Relaxed surfaces of ScTi4N5 (I4/m)

Miller indices refer to the conventional cell with roughly a = 6.8 Å, c = 4.3 Å. A slab's termination, or an adsorbate's site, needn't be the most stable one. Unless it was free, the lattice is the bulk crystal's, which may come from another functional.

A (001) slab (25 N, 5 Sc and 20 Ti atoms), relaxed in r2SCAN:
50
Lattice="6.7624 0 0 0 6.7624 0 0 0 23.4706" pbc="T T F"
N 0 0 7.408
N 2.696 1.297 7.427
N 5.465 2.696 7.427
Sc 3.381 3.381 7.387
N 1.297 4.066 7.427
N 4.066 5.465 7.427
Ti 4.73 0.661 7.594
Ti 0.661 2.033 7.594
Ti 6.101 4.73 7.594
Ti 2.033 6.101 7.594
N 3.381 3.381 9.537
Sc 0 0 9.62
N 4.699 0.676 9.596
Ti 2.709 1.369 9.585
N 0.676 2.064 9.596
Ti 5.394 2.709 9.585
Ti 1.369 4.053 9.585
N 6.086 4.699 9.596
Ti 4.053 5.394 9.585
N 2.064 6.086 9.596
N 0 0 11.735
Ti 4.715 0.697 11.735
N 2.704 1.316 11.735
Ti 0.697 2.047 11.735
N 5.446 2.704 11.735
Sc 3.381 3.381 11.735
N 1.316 4.059 11.735
Ti 6.066 4.715 11.735
N 4.059 5.446 11.735
Ti 2.047 6.066 11.735
Sc 0 0 13.851
N 4.699 0.676 13.875
Ti 2.709 1.369 13.886
N 0.676 2.064 13.875
Ti 5.394 2.709 13.886
N 3.381 3.381 13.934
Ti 1.369 4.053 13.886
N 6.086 4.699 13.875
Ti 4.053 5.394 13.886
N 2.064 6.086 13.875
Ti 4.73 0.661 15.877
Ti 0.661 2.033 15.877
Ti 6.101 4.73 15.877
Ti 2.033 6.101 15.877
N 2.696 1.297 16.043
N 5.465 2.696 16.043
N 1.297 4.066 16.043
N 4.066 5.465 16.043
N 0 0 16.063
Sc 3.381 3.381 16.084

A (310) slab (25 N, 5 Sc and 20 Ti atoms), relaxed in r2SCAN:
50
Lattice="4.2853 0 0 2.1426 10.6923 0 0 0 23.5266" pbc="T T F"
N 2.143 2.072 7.446
Sc 2.143 4.277 7.404
N 4.285 4.275 7.462
N 2.143 6.478 7.456
N 4.285 8.548 7.457
N 2.143 10.689 7.459
Ti 4.285 2.084 7.625
Ti 4.285 6.483 7.607
Ti 2.143 8.564 7.641
Ti 4.285 10.656 7.629
N 2.143 0 9.627
Ti 2.143 2.18 9.622
N 4.285 2.17 9.614
N 2.143 4.272 9.591
Ti 4.285 4.291 9.579
Ti 2.143 6.373 9.621
N 4.285 6.424 9.588
N 2.143 8.514 9.627
Ti 4.285 8.542 9.629
Sc 0 0 9.682
N 2.143 2.157 11.713
Ti 4.285 2.166 11.719
N 4.285 4.244 11.73
Ti 2.143 4.287 11.776
N 2.143 6.415 11.763
Sc 4.285 6.415 11.763
Ti 2.143 8.543 11.75
N 4.285 8.587 11.797
N 2.143 10.674 11.814
Ti 4.285 10.665 11.807
Sc 2.143 2.139 13.845
N 4.285 2.138 13.9
N 2.143 4.317 13.899
Ti 4.285 4.289 13.898
N 4.285 6.406 13.939
Ti 2.143 6.458 13.906
Ti 4.285 8.54 13.948
N 2.143 8.559 13.936
Ti 2.143 10.65 13.905
N 4.285 10.661 13.912
Ti 2.143 0.054 15.902
Ti 4.285 2.175 15.897
Ti 2.143 4.267 15.885
Ti 4.285 6.348 15.92
N 4.285 0.067 16.081
N 2.143 2.142 16.068
N 4.285 4.283 16.07
N 2.143 6.353 16.071
Sc 2.143 8.554 16.123
N 4.285 8.555 16.065
